Relaxed structures: Pnma MgB4(001) on R3m MoS2(0001)

3 cells of MgB4(001) on 8 of MoS2(0001), with [100] along [10-10]; the film is strained by +0.7% and −3.2% in the plane and +0.1% along its normal. The learned potential PET-MAD placed the film on the substrate, for up to three pairs of terminations. DFT then relaxed up to 6 Å on each side of the interface, with the rest of the substrate held and the rest of the film rigid, and the same atoms of each slab alone.

The interface (144 B, 36 Mg, 32 Mo and 64 S atoms), relaxed in r2SCAN+rVV10:
276
Lattice="0 5.5037 0 -12.7102 0 0 0 0 60.48" pbc="T T F"
S -11.123 0.926 7.858
S -7.946 0.926 7.858
S -4.768 0.926 7.858
S -1.591 0.926 7.858
S -9.535 3.678 7.858
S -6.357 3.678 7.858
S -3.18 3.678 7.858
S -0.002 3.678 7.858
Mo -9.535 0.008 9.412
Mo -6.358 0.008 9.412
Mo -3.18 0.008 9.412
Mo -0.003 0.008 9.412
Mo -11.124 2.76 9.412
Mo -7.946 2.76 9.412
Mo -4.769 2.76 9.412
Mo -1.591 2.76 9.412
S -11.123 0.927 10.966
S -7.946 0.927 10.966
S -4.768 0.927 10.966
S -1.591 0.927 10.966
S -9.535 3.679 10.966
S -6.357 3.679 10.966
S -3.179 3.679 10.966
S -0.002 3.679 10.966
S -9.533 0 14.001
S -6.355 0 14.001
S -3.178 0 14.001
S 0 0 14.001
S -11.121 2.752 14.001
S -7.944 2.752 14.001
S -4.766 2.752 14.001
S -1.589 2.752 14.001
Mo -9.533 1.835 15.555
Mo -6.355 1.835 15.555
Mo -3.178 1.835 15.555
Mo 0 1.835 15.555
Mo -11.121 4.586 15.555
Mo -7.944 4.586 15.555
Mo -4.766 4.586 15.555
Mo -1.589 4.586 15.555
S -9.533 0 17.111
S -6.355 0 17.111
S -3.178 0 17.111
S 0 0 17.111
S -11.121 2.752 17.111
S -7.944 2.752 17.111
S -4.766 2.752 17.111
S -1.589 2.752 17.111
S -9.533 1.835 20.204
S -6.355 1.835 20.204
S -3.178 1.835 20.204
S 0 1.835 20.204
S -11.121 4.586 20.204
S -7.944 4.586 20.204
S -4.766 4.586 20.204
S -1.589 4.586 20.204
Mo -11.121 0.917 21.758
Mo -7.944 0.917 21.758
Mo -4.766 0.917 21.758
Mo -1.589 0.917 21.758
Mo -9.533 3.669 21.758
Mo -6.355 3.669 21.758
Mo -3.178 3.669 21.758
Mo 0 3.669 21.758
S -9.533 1.835 23.313
S -6.355 1.835 23.313
S -3.178 1.835 23.313
S 0 1.835 23.313
S -11.121 4.586 23.313
S -7.944 4.586 23.313
S -4.766 4.586 23.313
S -1.589 4.586 23.313
S -1.594 0.901 26.341
S -11.108 0.945 26.388
S -7.95 0.922 26.356
S -4.791 0.945 26.388
S -12.696 3.682 26.353
S -9.543 3.679 26.375
S -6.356 3.68 26.376
S -3.203 3.682 26.353
Mo -9.518 0.004 27.921
Mo -6.382 0.004 27.921
Mo -3.185 0.004 27.911
Mo -0.004 0.004 27.911
Mo -11.127 2.78 27.949
Mo -7.95 2.752 27.916
Mo -4.772 2.78 27.949
Mo -1.595 2.754 27.864
S -1.595 0.939 29.445
S -11.114 0.938 29.499
S -7.95 0.944 29.503
S -4.785 0.938 29.499
S -9.487 3.679 29.509
S -6.413 3.679 29.509
S -3.098 3.683 29.474
S -0.091 3.683 29.474
B -2.484 3.701 31.353
B -0.708 3.701 31.353
B -9.285 3.719 31.464
B -6.618 3.719 31.464
B -10.96 3.728 31.715
B -4.943 3.728 31.715
Mg -10.18 0.54 31.901
Mg -5.723 0.54 31.9
Mg -1.597 0.541 31.98
B -7.952 2.806 32.137
B -7.951 4.604 32.083
B -12.197 2.782 32.231
B -3.705 2.781 32.231
B -12.245 4.617 32.211
B -3.658 4.617 32.211
B -12.212 1.811 33.635
B -7.952 1.802 33.55
B -3.692 1.811 33.635
Mg -1.597 3.255 33.596
B -7.952 5.479 33.57
B -12.243 0.015 33.65
B -3.66 0.015 33.65
Mg -10.013 3.181 33.687
Mg -5.891 3.181 33.687
B -9.262 0.96 34.216
B -6.641 0.96 34.216
B -10.891 0.974 34.251
B -5.013 0.974 34.251
B -2.403 1.017 34.323
B -0.791 1.017 34.323
B -11.376 5.038 35.186
B -8.769 5.026 35.155
B -7.135 5.026 35.155
B -4.528 5.038 35.186
B -2.896 5.042 35.205
B -0.298 5.042 35.205
B -10.064 0.542 35.814
B -5.84 0.542 35.814
Mg -7.952 2.743 35.759
Mg -12.199 2.784 35.764
Mg -3.704 2.784 35.764
B -10.072 4.209 35.834
B -5.833 4.208 35.834
B -1.597 4.21 35.848
B -1.597 0.539 35.857
B -10.07 1.467 37.303
B -5.833 1.467 37.303
B -1.596 1.467 37.303
B -10.07 3.293 37.321
B -5.834 3.293 37.321
B -1.597 3.293 37.321
Mg -12.187 0.009 37.382
Mg -7.95 0.009 37.382
Mg -3.713 0.009 37.382
B -11.377 2.273 37.972
B -8.763 2.272 37.971
B -7.14 2.273 37.972
B -4.526 2.272 37.971
B -2.903 2.273 37.972
B -0.29 2.272 37.971
B -10.881 3.75 38.877
B -9.258 3.755 38.874
B -6.645 3.75 38.877
B -5.021 3.755 38.874
B -2.408 3.75 38.877
B -0.784 3.755 38.874
Mg -10.07 0.512 39.466
Mg -5.833 0.512 39.466
Mg -1.597 0.512 39.466
B -12.189 2.732 39.526
B -7.953 2.732 39.526
B -3.716 2.732 39.526
B -12.188 4.559 39.544
B -7.951 4.559 39.544
B -3.714 4.559 39.544
B -12.189 1.807 41.005
B -7.952 1.807 41.005
B -3.715 1.807 41.005
B -12.189 5.483 41.023
B -7.952 5.483 41.023
B -3.716 5.483 41.023
Mg -10.069 3.263 41.083
Mg -5.832 3.263 41.083
Mg -1.595 3.263 41.083
B -10.883 1 41.674
B -9.258 1 41.674
B -6.646 1 41.674
B -5.021 1 41.674
B -2.41 1 41.674
B -0.784 1 41.674
B -11.377 5.023 42.578
B -8.763 5.024 42.579
B -7.14 5.023 42.578
B -4.526 5.024 42.579
B -2.903 5.023 42.578
B -0.289 5.024 42.579
B -10.07 0.54 43.228
B -5.833 0.54 43.228
B -1.597 0.54 43.228
Mg -12.188 2.761 43.168
Mg -7.951 2.761 43.168
Mg -3.714 2.761 43.168
B -10.07 4.218 43.245
B -5.833 4.218 43.245
B -1.596 4.218 43.245
B -10.07 1.467 44.706
B -5.833 1.467 44.706
B -1.596 1.467 44.706
B -10.07 3.293 44.725
B -5.834 3.293 44.725
B -1.597 3.293 44.725
Mg -12.187 0.009 44.785
Mg -7.95 0.009 44.785
Mg -3.713 0.009 44.785
B -11.377 2.273 45.376
B -8.763 2.272 45.375
B -7.14 2.273 45.376
B -4.526 2.272 45.375
B -2.903 2.273 45.376
B -0.29 2.272 45.375
B -10.881 3.75 46.28
B -9.258 3.755 46.278
B -6.645 3.75 46.28
B -5.021 3.755 46.278
B -2.408 3.75 46.28
B -0.784 3.755 46.278
Mg -10.07 0.512 46.87
Mg -5.833 0.512 46.87
Mg -1.597 0.512 46.87
B -12.189 2.732 46.929
B -7.953 2.732 46.929
B -3.716 2.732 46.929
B -12.188 4.559 46.947
B -7.951 4.559 46.947
B -3.714 4.559 46.947
B -12.189 1.798 48.397
B -7.953 1.798 48.397
B -3.716 1.798 48.397
B -12.19 5.477 48.432
B -7.954 5.477 48.432
B -3.717 5.477 48.432
Mg -10.065 3.297 48.512
Mg -5.828 3.297 48.512
Mg -1.591 3.297 48.512
B -10.884 1.01 49.091
B -9.258 1.009 49.091
B -6.648 1.01 49.091
B -5.021 1.009 49.091
B -2.411 1.01 49.091
B -0.784 1.009 49.091
B -11.377 5.051 50
B -8.768 5.051 50.001
B -7.141 5.051 50
B -4.531 5.051 50.001
B -2.904 5.051 50
B -0.294 5.051 50.001
Mg -12.179 2.81 50.502
Mg -7.942 2.81 50.502
Mg -3.705 2.81 50.502
B -10.074 0.544 50.657
B -5.837 0.544 50.657
B -1.6 0.544 50.657
B -10.073 4.246 50.701
B -5.837 4.246 50.701
B -1.6 4.246 50.701
B -10.074 1.451 52.141
B -5.837 1.451 52.141
B -1.601 1.451 52.141
B -10.074 3.223 52.072
B -5.837 3.223 52.072
B -1.601 3.223 52.072
Mg -12.19 0.013 52.299
Mg -7.953 0.013 52.299
Mg -3.717 0.013 52.299
B -11.41 2.337 52.64
B -8.737 2.338 52.635
B -7.173 2.337 52.64
B -4.5 2.338 52.635
B -2.937 2.337 52.64
B -0.264 2.338 52.635

The strained slab of Pnma MgB4(001) alone (144 B and 36 Mg atoms), relaxed in r2SCAN+rVV10:
180
Lattice="0 5.5037 0 -12.7102 0 0 0 0 34.56" pbc="T T F"
B -10.944 3.73 6.682
B -9.198 3.748 6.683
B -6.708 3.732 6.682
B -4.962 3.746 6.683
B -2.471 3.73 6.682
B -0.725 3.747 6.683
Mg -10.082 0.489 7.126
Mg -5.843 0.489 7.126
Mg -1.608 0.489 7.126
B -12.186 2.804 7.341
B -7.949 2.805 7.342
B -3.712 2.804 7.341
B -12.193 4.697 7.292
B -7.956 4.698 7.291
B -3.72 4.696 7.292
B -12.191 0.066 8.769
B -7.954 0.067 8.769
B -3.718 0.066 8.769
B -12.192 1.847 8.781
B -7.956 1.848 8.781
B -3.719 1.847 8.781
Mg -10.07 3.209 8.834
Mg -5.834 3.209 8.833
Mg -1.597 3.209 8.833
B -10.885 1.025 9.432
B -9.262 1.025 9.431
B -6.648 1.025 9.432
B -5.026 1.025 9.431
B -2.411 1.024 9.432
B -0.789 1.024 9.431
B -11.376 5.063 10.325
B -8.77 5.064 10.326
B -7.14 5.064 10.325
B -4.533 5.063 10.326
B -2.903 5.063 10.325
B -0.297 5.063 10.326
Mg -12.19 2.805 10.925
Mg -7.954 2.806 10.925
Mg -3.717 2.805 10.925
B -10.073 0.565 10.984
B -5.836 0.565 10.984
B -1.6 0.565 10.984
B -10.073 4.243 10.989
B -5.837 4.243 10.989
B -1.6 4.243 10.989
Mg -12.189 0.036 12.537
Mg -7.953 0.036 12.537
Mg -3.716 0.036 12.537
B -10.072 1.494 12.458
B -5.836 1.494 12.458
B -1.599 1.494 12.458
B -10.073 3.321 12.476
B -5.836 3.321 12.476
B -1.599 3.321 12.476
B -11.379 2.3 13.127
B -8.766 2.3 13.126
B -7.142 2.3 13.127
B -4.529 2.3 13.126
B -2.906 2.3 13.127
B -0.292 2.3 13.126
B -10.884 3.778 14.032
B -9.261 3.782 14.029
B -6.647 3.778 14.032
B -5.024 3.782 14.029
B -2.41 3.778 14.032
B -0.787 3.782 14.029
Mg -10.072 0.539 14.621
Mg -5.836 0.539 14.621
Mg -1.599 0.539 14.621
B -12.192 2.76 14.681
B -7.955 2.76 14.681
B -3.718 2.76 14.681
B -12.19 4.586 14.699
B -7.954 4.586 14.699
B -3.717 4.586 14.699
B -12.192 0.007 16.177
B -7.955 0.007 16.177
B -3.718 0.007 16.177
B -12.191 1.834 16.159
B -7.954 1.834 16.159
B -3.718 1.834 16.159
Mg -10.071 3.291 16.237
Mg -5.835 3.291 16.237
Mg -1.598 3.291 16.237
B -10.886 1.028 16.829
B -9.261 1.028 16.829
B -6.649 1.028 16.829
B -5.024 1.028 16.829
B -2.412 1.028 16.829
B -0.787 1.028 16.829
B -11.379 5.051 17.732
B -8.765 5.051 17.733
B -7.143 5.051 17.732
B -4.528 5.051 17.733
B -2.906 5.051 17.732
B -0.292 5.051 17.733
Mg -12.19 2.789 18.322
Mg -7.954 2.789 18.322
Mg -3.717 2.789 18.322
B -10.073 0.568 18.383
B -5.836 0.568 18.383
B -1.599 0.568 18.383
B -10.072 4.245 18.4
B -5.835 4.245 18.4
B -1.599 4.245 18.4
Mg -12.189 0.036 19.94
Mg -7.953 0.036 19.94
Mg -3.716 0.036 19.94
B -10.072 1.494 19.861
B -5.836 1.494 19.861
B -1.599 1.494 19.861
B -10.073 3.321 19.879
B -5.836 3.321 19.879
B -1.599 3.321 19.879
B -11.379 2.3 20.53
B -8.766 2.3 20.529
B -7.142 2.3 20.53
B -4.529 2.3 20.529
B -2.906 2.3 20.53
B -0.292 2.3 20.529
B -10.884 3.778 21.435
B -9.261 3.782 21.432
B -6.647 3.778 21.435
B -5.024 3.782 21.432
B -2.41 3.778 21.435
B -0.787 3.782 21.432
Mg -10.072 0.539 22.024
Mg -5.836 0.539 22.024
Mg -1.599 0.539 22.024
B -12.192 2.76 22.084
B -7.955 2.76 22.084
B -3.718 2.76 22.084
B -12.19 4.586 22.102
B -7.954 4.586 22.102
B -3.717 4.586 22.102
B -12.193 0.001 23.587
B -7.956 0.001 23.587
B -3.719 0.001 23.587
B -12.192 1.825 23.552
B -7.955 1.825 23.552
B -3.718 1.825 23.552
Mg -10.067 3.325 23.666
Mg -5.83 3.325 23.666
Mg -1.594 3.325 23.666
B -10.887 1.037 24.245
B -9.26 1.037 24.246
B -6.65 1.037 24.245
B -5.024 1.037 24.246
B -2.413 1.037 24.245
B -0.787 1.037 24.246
B -11.38 5.078 25.155
B -8.77 5.078 25.156
B -7.143 5.078 25.155
B -4.534 5.078 25.156
B -2.906 5.078 25.155
B -0.297 5.078 25.156
Mg -12.181 2.838 25.657
Mg -7.945 2.838 25.657
Mg -3.708 2.838 25.657
B -10.076 0.572 25.812
B -5.839 0.572 25.812
B -1.603 0.572 25.812
B -10.076 4.273 25.855
B -5.839 4.273 25.855
B -1.603 4.273 25.855
B -10.077 3.25 27.227
B -5.84 3.25 27.227
B -1.603 3.25 27.227
B -10.076 1.478 27.296
B -5.84 1.478 27.296
B -1.603 1.478 27.296
Mg -12.193 0.04 27.453
Mg -7.956 0.04 27.453
Mg -3.719 0.04 27.453
B -11.413 2.365 27.795
B -8.739 2.365 27.79
B -7.176 2.365 27.795
B -4.503 2.365 27.79
B -2.939 2.365 27.795
B -0.266 2.365 27.79

The interface (144 B, 36 Mg, 32 Mo and 64 S atoms), relaxed in r2SCAN+rVV10:
276
Lattice="0 5.5037 0 -12.7102 0 0 0 0 57.6" pbc="T T F"
S -11.123 0.926 6.566
S -7.946 0.926 6.566
S -4.768 0.926 6.566
S -1.591 0.926 6.566
S -9.535 3.678 6.566
S -6.357 3.678 6.566
S -3.18 3.678 6.566
S -0.002 3.678 6.566
Mo -9.535 0.008 8.12
Mo -6.358 0.008 8.12
Mo -3.18 0.008 8.12
Mo -0.003 0.008 8.12
Mo -11.124 2.76 8.12
Mo -7.946 2.76 8.12
Mo -4.769 2.76 8.12
Mo -1.591 2.76 8.12
S -11.123 0.927 9.674
S -7.946 0.927 9.674
S -4.768 0.927 9.674
S -1.591 0.927 9.674
S -9.535 3.679 9.674
S -6.357 3.679 9.674
S -3.179 3.679 9.674
S -0.002 3.679 9.674
S -9.533 0 12.709
S -6.355 0 12.709
S -3.178 0 12.709
S 0 0 12.709
S -11.121 2.752 12.709
S -7.944 2.752 12.709
S -4.766 2.752 12.709
S -1.589 2.752 12.709
Mo -9.533 1.835 14.264
Mo -6.355 1.835 14.264
Mo -3.178 1.835 14.264
Mo 0 1.835 14.264
Mo -11.121 4.586 14.264
Mo -7.944 4.586 14.264
Mo -4.766 4.586 14.264
Mo -1.589 4.586 14.264
S -9.533 0 15.819
S -6.355 0 15.819
S -3.178 0 15.819
S 0 0 15.819
S -11.121 2.752 15.819
S -7.944 2.752 15.819
S -4.766 2.752 15.819
S -1.589 2.752 15.819
S -9.533 1.835 18.912
S -6.355 1.835 18.912
S -3.178 1.835 18.912
S 0 1.835 18.912
S -11.121 4.586 18.912
S -7.944 4.586 18.912
S -4.766 4.586 18.912
S -1.589 4.586 18.912
Mo -11.121 0.917 20.466
Mo -7.944 0.917 20.466
Mo -4.766 0.917 20.466
Mo -1.589 0.917 20.466
Mo -9.533 3.669 20.466
Mo -6.355 3.669 20.466
Mo -3.178 3.669 20.466
Mo 0 3.669 20.466
S -9.533 1.835 22.021
S -6.355 1.835 22.021
S -3.178 1.835 22.021
S 0 1.835 22.021
S -11.121 4.586 22.021
S -7.944 4.586 22.021
S -4.766 4.586 22.021
S -1.589 4.586 22.021
S -1.563 0.921 24.968
S -12.633 3.676 25.032
S -3.208 3.673 25.033
S -11.045 0.93 25.109
S -4.794 0.929 25.106
S -7.918 0.964 25.208
S -9.478 3.711 25.194
S -6.359 3.711 25.196
Mo -3.123 0.068 26.518
Mo -0.006 0.067 26.52
Mo -1.562 2.734 26.527
Mo -11.081 2.73 26.664
Mo -4.76 2.722 26.667
Mo -9.541 0.061 26.762
Mo -6.295 0.062 26.764
Mo -7.919 2.777 26.778
S -3.108 3.738 28.039
S -0.021 3.741 28.043
S -1.565 1.006 28.234
S -7.919 0.885 28.297
S -9.622 3.715 28.276
S -6.215 3.715 28.277
S -10.907 1.011 28.603
S -4.931 1.007 28.611
B -9.975 3.505 30.227
B -5.853 3.507 30.227
Mg -12.352 5.065 30.16
Mg -3.47 5.066 30.153
B -10.111 1.752 30.293
B -5.718 1.754 30.293
B -1.557 1.876 30.346
B -1.557 3.603 30.405
Mg -7.912 4.949 30.35
B -8.701 2.643 30.825
B -7.126 2.644 30.825
B -11.343 2.798 30.892
B -4.484 2.8 30.89
B -2.886 2.778 30.916
B -0.231 2.778 30.919
B -9.223 1.232 31.774
B -6.603 1.234 31.774
B -10.855 1.288 31.809
B -4.971 1.291 31.808
B -2.379 1.296 31.803
B -0.736 1.296 31.804
B -3.677 0.46 32.45
B -7.914 2.252 32.426
Mg -10.107 4.53 32.357
Mg -5.714 4.534 32.355
Mg -1.56 4.593 32.432
B -7.913 0.436 32.466
B -12.15 0.458 32.451
B -12.135 2.293 32.481
B -3.689 2.295 32.479
B -12.151 3.213 33.945
B -7.912 3.203 33.909
B -3.671 3.214 33.944
B -12.151 5.043 33.942
B -7.912 5.036 33.94
B -3.672 5.044 33.942
Mg -10.016 1.767 33.989
Mg -5.805 1.769 33.989
Mg -1.556 1.796 34.002
B -10.844 4.032 34.593
B -9.216 4.027 34.576
B -6.606 4.028 34.574
B -4.978 4.032 34.593
B -2.371 4.032 34.602
B -0.741 4.031 34.602
B -11.336 0.003 35.497
B -7.099 0.003 35.497
B -2.862 0.003 35.497
B -8.722 5.503 35.499
B -4.486 5.503 35.499
B -0.249 5.503 35.499
Mg -12.148 2.264 36.089
Mg -7.911 2.264 36.089
Mg -3.674 2.264 36.089
B -10.03 4.484 36.149
B -5.794 4.484 36.149
B -1.557 4.484 36.149
B -10.029 0.807 36.167
B -5.792 0.807 36.167
B -1.555 0.807 36.167
B -10.03 1.732 37.645
B -5.793 1.732 37.645
B -1.557 1.732 37.645
B -10.03 3.559 37.627
B -5.793 3.559 37.627
B -1.556 3.559 37.627
Mg -12.147 5.015 37.705
Mg -7.91 5.015 37.705
Mg -3.673 5.015 37.705
B -11.336 2.752 38.297
B -8.724 2.752 38.297
B -7.099 2.752 38.297
B -4.487 2.752 38.297
B -2.862 2.752 38.297
B -0.251 2.752 38.297
B -10.84 1.272 39.201
B -9.218 1.271 39.2
B -6.604 1.272 39.201
B -4.981 1.271 39.2
B -2.367 1.272 39.201
B -0.744 1.271 39.2
Mg -10.029 4.513 39.79
Mg -5.792 4.513 39.79
Mg -1.555 4.513 39.79
B -12.147 0.466 39.868
B -7.911 0.466 39.868
B -3.674 0.466 39.868
B -12.148 2.292 39.85
B -7.911 2.292 39.85
B -3.675 2.292 39.85
B -12.148 3.219 41.329
B -7.911 3.219 41.329
B -3.674 3.219 41.329
B -12.148 5.045 41.347
B -7.911 5.045 41.347
B -3.675 5.045 41.347
Mg -10.028 1.761 41.407
Mg -5.791 1.761 41.407
Mg -1.554 1.761 41.407
B -10.841 4.024 41.997
B -9.218 4.025 41.998
B -6.604 4.024 41.997
B -4.981 4.025 41.998
B -2.367 4.024 41.997
B -0.744 4.025 41.998
B -11.336 0.003 42.9
B -7.099 0.003 42.9
B -2.862 0.003 42.9
B -8.722 5.503 42.903
B -4.486 5.503 42.903
B -0.249 5.503 42.903
Mg -12.148 2.264 43.492
Mg -7.911 2.264 43.492
Mg -3.674 2.264 43.492
B -10.029 0.807 43.57
B -5.792 0.807 43.57
B -1.555 0.807 43.57
B -10.03 4.484 43.552
B -5.794 4.484 43.552
B -1.557 4.484 43.552
B -10.03 1.732 45.049
B -5.793 1.732 45.049
B -1.557 1.732 45.049
B -10.03 3.559 45.03
B -5.793 3.559 45.03
B -1.556 3.559 45.03
Mg -12.147 5.015 45.108
Mg -7.91 5.015 45.108
Mg -3.673 5.015 45.108
B -11.336 2.752 45.7
B -8.724 2.752 45.7
B -7.099 2.752 45.7
B -4.487 2.752 45.7
B -2.862 2.752 45.7
B -0.251 2.752 45.7
B -10.845 1.277 46.605
B -9.218 1.276 46.604
B -6.608 1.277 46.605
B -4.981 1.276 46.604
B -2.371 1.277 46.605
B -0.744 1.276 46.604
Mg -10.026 4.505 47.197
Mg -5.789 4.505 47.197
Mg -1.552 4.505 47.197
B -12.15 0.475 47.278
B -7.913 0.475 47.278
B -3.677 0.475 47.278
B -12.15 2.311 47.26
B -7.913 2.311 47.26
B -3.676 2.311 47.26
B -12.15 3.215 48.748
B -7.914 3.215 48.748
B -3.677 3.215 48.748
B -12.152 5.054 48.732
B -7.915 5.054 48.732
B -3.678 5.054 48.732
Mg -10.03 1.776 48.82
Mg -5.793 1.776 48.82
Mg -1.557 1.776 48.82
B -10.858 4.03 49.423
B -9.206 4.029 49.423
B -6.622 4.03 49.423
B -4.97 4.029 49.423
B -2.385 4.03 49.423
B -0.733 4.029 49.423
B -11.356 0.05 50.325
B -8.712 0.049 50.324
B -7.12 0.05 50.325
B -4.475 0.049 50.324
B -2.883 0.05 50.325
B -0.238 0.049 50.324
B -10.034 4.67 50.747
B -5.797 4.67 50.747
B -1.56 4.67 50.747
B -10.034 0.898 50.932
B -5.797 0.898 50.932
B -1.561 0.898 50.932
Mg -12.158 2.194 51.043
Mg -7.921 2.194 51.043
Mg -3.685 2.194 51.043

The strained slab of Pnma MgB4(001) alone (144 B and 36 Mg atoms), relaxed in r2SCAN+rVV10:
180
Lattice="0 5.5037 0 -12.7102 0 0 0 0 34.56" pbc="T T F"
Mg -12.125 4.988 6.864
Mg -7.888 4.988 6.864
Mg -3.652 4.988 6.864
B -10.007 3.62 6.957
B -5.77 3.62 6.957
B -1.534 3.62 6.957
B -10.007 1.93 7.136
B -5.77 1.93 7.136
B -1.534 1.93 7.136
B -11.335 2.804 7.544
B -8.679 2.805 7.544
B -7.098 2.805 7.544
B -4.442 2.805 7.544
B -2.862 2.804 7.544
B -0.205 2.805 7.544
B -10.828 1.281 8.488
B -9.186 1.281 8.488
B -6.592 1.281 8.488
B -4.949 1.281 8.488
B -2.355 1.281 8.488
B -0.712 1.281 8.488
B -12.125 0.453 9.132
B -7.889 0.453 9.132
B -3.652 0.453 9.132
Mg -10.007 4.564 9.057
Mg -5.77 4.564 9.057
Mg -1.533 4.564 9.057
B -12.125 2.268 9.159
B -7.888 2.268 9.159
B -3.652 2.268 9.159
B -12.125 3.218 10.613
B -7.888 3.218 10.613
B -3.651 3.218 10.613
B -12.125 5.048 10.62
B -7.888 5.048 10.62
B -3.651 5.048 10.62
Mg -10.006 1.784 10.685
Mg -5.769 1.784 10.685
Mg -1.533 1.784 10.685
B -10.82 4.042 11.269
B -9.193 4.042 11.269
B -6.583 4.042 11.269
B -4.956 4.042 11.269
B -2.346 4.042 11.269
B -0.72 4.042 11.269
B -11.313 0.009 12.179
B -8.699 0.005 12.181
B -7.076 0.009 12.179
B -4.463 0.005 12.181
B -2.839 0.009 12.179
B -0.226 0.005 12.181
B -10.006 0.813 12.849
B -5.769 0.813 12.849
B -1.532 0.813 12.849
Mg -12.125 2.27 12.771
Mg -7.888 2.27 12.771
Mg -3.651 2.27 12.771
B -10.007 4.49 12.83
B -5.771 4.49 12.83
B -1.534 4.49 12.83
B -10.007 1.738 14.327
B -5.77 1.738 14.327
B -1.534 1.738 14.327
B -10.007 3.565 14.309
B -5.77 3.565 14.309
B -1.533 3.565 14.309
Mg -12.124 5.021 14.387
Mg -7.887 5.021 14.387
Mg -3.65 5.021 14.387
B -11.313 2.758 14.979
B -8.701 2.758 14.978
B -7.076 2.758 14.979
B -4.464 2.758 14.978
B -2.839 2.758 14.979
B -0.228 2.758 14.978
B -10.817 1.278 15.883
B -9.195 1.277 15.882
B -6.581 1.278 15.883
B -4.958 1.277 15.882
B -2.344 1.278 15.883
B -0.721 1.277 15.882
B -12.124 0.472 16.55
B -7.888 0.472 16.55
B -3.651 0.472 16.55
B -12.125 2.298 16.532
B -7.888 2.298 16.532
B -3.651 2.298 16.532
Mg -10.006 4.519 16.472
Mg -5.769 4.519 16.472
Mg -1.532 4.519 16.472
B -12.125 3.225 18.011
B -7.888 3.225 18.011
B -3.651 3.225 18.011
B -12.125 5.051 18.029
B -7.888 5.051 18.029
B -3.652 5.051 18.029
Mg -10.005 1.767 18.089
Mg -5.768 1.767 18.089
Mg -1.531 1.767 18.089
B -10.818 4.03 18.679
B -9.195 4.031 18.68
B -6.581 4.03 18.679
B -4.958 4.031 18.68
B -2.344 4.03 18.679
B -0.721 4.031 18.68
B -11.313 0.009 19.582
B -8.699 0.005 19.584
B -7.076 0.009 19.582
B -4.463 0.005 19.584
B -2.839 0.009 19.582
B -0.226 0.005 19.584
Mg -12.125 2.27 20.174
Mg -7.888 2.27 20.174
Mg -3.651 2.27 20.174
B -10.007 4.49 20.234
B -5.771 4.49 20.234
B -1.534 4.49 20.234
B -10.006 0.813 20.252
B -5.769 0.813 20.252
B -1.532 0.813 20.252
B -10.007 1.738 21.73
B -5.77 1.738 21.73
B -1.534 1.738 21.73
B -10.007 3.565 21.712
B -5.77 3.565 21.712
B -1.533 3.565 21.712
Mg -12.124 5.021 21.79
Mg -7.887 5.021 21.79
Mg -3.65 5.021 21.79
B -11.313 2.758 22.382
B -8.701 2.758 22.382
B -7.076 2.758 22.382
B -4.464 2.758 22.382
B -2.839 2.758 22.382
B -0.228 2.758 22.382
B -10.822 1.283 23.287
B -9.195 1.282 23.286
B -6.585 1.283 23.287
B -4.958 1.282 23.286
B -2.348 1.283 23.287
B -0.721 1.282 23.286
B -12.127 2.317 23.941
B -7.89 2.317 23.941
B -3.654 2.317 23.941
Mg -10.003 4.511 23.879
Mg -5.766 4.511 23.879
Mg -1.53 4.511 23.879
B -12.127 0.481 23.96
B -7.89 0.481 23.96
B -3.654 0.481 23.96
B -12.127 3.221 25.43
B -7.891 3.221 25.43
B -3.654 3.221 25.43
B -12.128 5.06 25.413
B -7.892 5.06 25.413
B -3.655 5.06 25.413
Mg -10.007 1.782 25.502
Mg -5.77 1.782 25.502
Mg -1.534 1.782 25.502
B -10.835 4.036 26.105
B -9.183 4.035 26.105
B -6.599 4.036 26.105
B -4.947 4.035 26.105
B -2.362 4.036 26.105
B -0.71 4.035 26.105
B -11.334 0.056 27.007
B -8.689 0.055 27.006
B -7.097 0.056 27.007
B -4.452 0.055 27.006
B -2.86 0.056 27.007
B -0.215 0.055 27.006
B -10.011 4.676 27.429
B -5.774 4.676 27.429
B -1.537 4.676 27.429
B -10.011 0.904 27.614
B -5.774 0.904 27.614
B -1.538 0.904 27.614
Mg -12.135 2.2 27.725
Mg -7.898 2.2 27.725
Mg -3.662 2.2 27.725
